Relaxed crystal structures

Sc5Ga2Sb (I4/mcm), relaxed in r2SCAN:
{"group": "I4/mcm", "cell": {"a": 7.339, "c": 12.759}, "sites": [["Sc", "4c", 0, 0, 0], ["Sc", "16l", 0.161, 0.661, 0.1447], ["Ga", "8h", 0.368, 0.868, 0], ["Sb", "4a", 0, 0, 0.25]]}

Sc5Ga2Sb (Cmcm), relaxed in r2SCAN:
{"group": "Cmcm", "cell": {"a": 14.076, "b": 8.136, "c": 6.044}, "sites": [["Sc", "8e", 0.3237, 0, 0], ["Sc", "4c", 0, 0.233, 0.25], ["Sc", "8g", 0.1248, 0.8908, 0.25], ["Ga", "8g", 0.3021, 0.704, 0.25], ["Sb", "4c", 0, 0.6103, 0.25]]}
